Relaxed point defects in BaPb3 (P63/mmc)

Each is one defect in a periodic cell, named by the atoms that it adds and removes. Nearby atoms may have rearranged, and its site needn't be the most stable one. Unless it was free, the lattice is the bulk crystal's, which may come from another functional.

One Ba vacancy (Ba11Pb36), relaxed in r2SCAN:
47
Lattice="0 0 -11.3733 0 -12.9647 0 -11.2277 6.4823 0" pbc="T T T"
Pb -1.587 -11.917 -9.952
Pb -3.629 -8.38 -9.952
Pb -5.292 -5.588 -9.952
Pb -2.042 -5.632 -9.952
Pb -9.641 -5.435 -9.952
Ba -3.743 -2.161 -9.952
Pb -7.599 -1.898 -9.952
Pb 0 -1.79 -9.952
Pb -9.186 0.851 -9.952
Pb -5.935 0.895 -9.952
Ba -7.485 4.322 -9.952
Pb 0 -10.969 -7.168
Pb -2.014 -7.48 -7.168
Pb -9.214 -0.998 -7.168
Pb -9.62 -7.352 -7.107
Pb -5.3 -7.44 -7.107
Pb -3.692 -4.655 -7.107
Ba -7.449 -4.342 -7.102
Ba 0 -4.28 -7.102
Pb -5.928 -0.958 -7.107
Pb -1.608 -0.87 -7.107
Pb -7.536 1.827 -7.107
Ba -3.779 2.14 -7.102
Pb -1.607 -12.006 -4.265
Ba 0 -8.643 -4.265
Pb -3.716 -8.354 -4.265
Pb -5.342 -5.559 -4.265
Pb -2.108 -5.57 -4.265
Pb -9.62 -5.523 -4.265
Ba -3.743 -2.161 -4.265
Pb -7.512 -1.872 -4.265
Pb 0 -1.847 -4.265
Pb -9.12 0.913 -4.265
Pb -5.886 0.923 -4.265
Ba -7.485 4.322 -4.265
Pb 0 -10.969 -1.362
Pb -2.014 -7.48 -1.362
Pb -9.62 -7.352 -1.423
Pb -5.3 -7.44 -1.423
Pb -3.692 -4.655 -1.423
Ba -7.449 -4.342 -1.428
Ba 0 -4.28 -1.428
Pb -9.214 -0.998 -1.362
Pb -5.928 -0.958 -1.423
Pb -1.608 -0.87 -1.423
Pb -7.536 1.827 -1.423
Ba -3.779 2.14 -1.428

One Pb vacancy (Ba12Pb35), relaxed in r2SCAN:
47
Lattice="0 0 -11.3733 0 -12.9647 0 -11.2277 6.4823 0" pbc="T T T"
Pb -1.629 -12.016 -9.952
Ba -7.485 -8.621 -9.952
Ba -0.008 -8.639 -9.952
Pb -3.751 -8.351 -9.952
Pb -9.612 -5.536 -9.952
Pb -5.359 -5.536 -9.952
Pb -2.114 -5.534 -9.952
Ba -3.734 -2.156 -9.952
Pb -9.063 0.857 -9.952
Pb -5.907 0.857 -9.952
Pb -11.22 4.613 -9.952
Pb -7.485 1.86 -7.204
Pb -0.003 -11.114 -7.111
Ba -3.745 -10.796 -7.108
Pb -9.608 -7.413 -7.108
Pb -5.362 -7.413 -7.108
Pb -2.117 -7.413 -7.113
Pb -3.739 -4.632 -7.111
Ba -7.485 -4.347 -7.091
Pb -9.065 -0.92 -7.132
Pb -5.905 -0.92 -7.132
Pb -1.625 -0.931 -7.113
Ba -11.226 2.169 -7.108
Ba -0.029 -8.67 -4.265
Pb -3.742 -8.349 -4.265
Pb -9.599 -5.567 -4.265
Pb -5.371 -5.567 -4.265
Pb -2.12 -5.562 -4.265
Ba -3.714 -2.188 -4.265
Pb -7.485 -1.917 -4.265
Pb -0.001 -1.867 -4.265
Pb -9.1 0.857 -4.265
Pb -5.87 0.857 -4.265
Pb -1.622 0.92 -4.265
Ba -7.485 4.296 -4.265
Pb -0.003 -11.114 -1.419
Ba -3.745 -10.796 -1.422
Pb -9.608 -7.413 -1.422
Pb -5.362 -7.413 -1.422
Pb -2.117 -7.413 -1.417
Pb -3.739 -4.632 -1.419
Ba -7.485 -4.347 -1.439
Pb -9.065 -0.92 -1.398
Pb -5.905 -0.92 -1.398
Pb -1.625 -0.931 -1.417
Ba -11.226 2.169 -1.422
Pb -7.485 1.86 -1.326
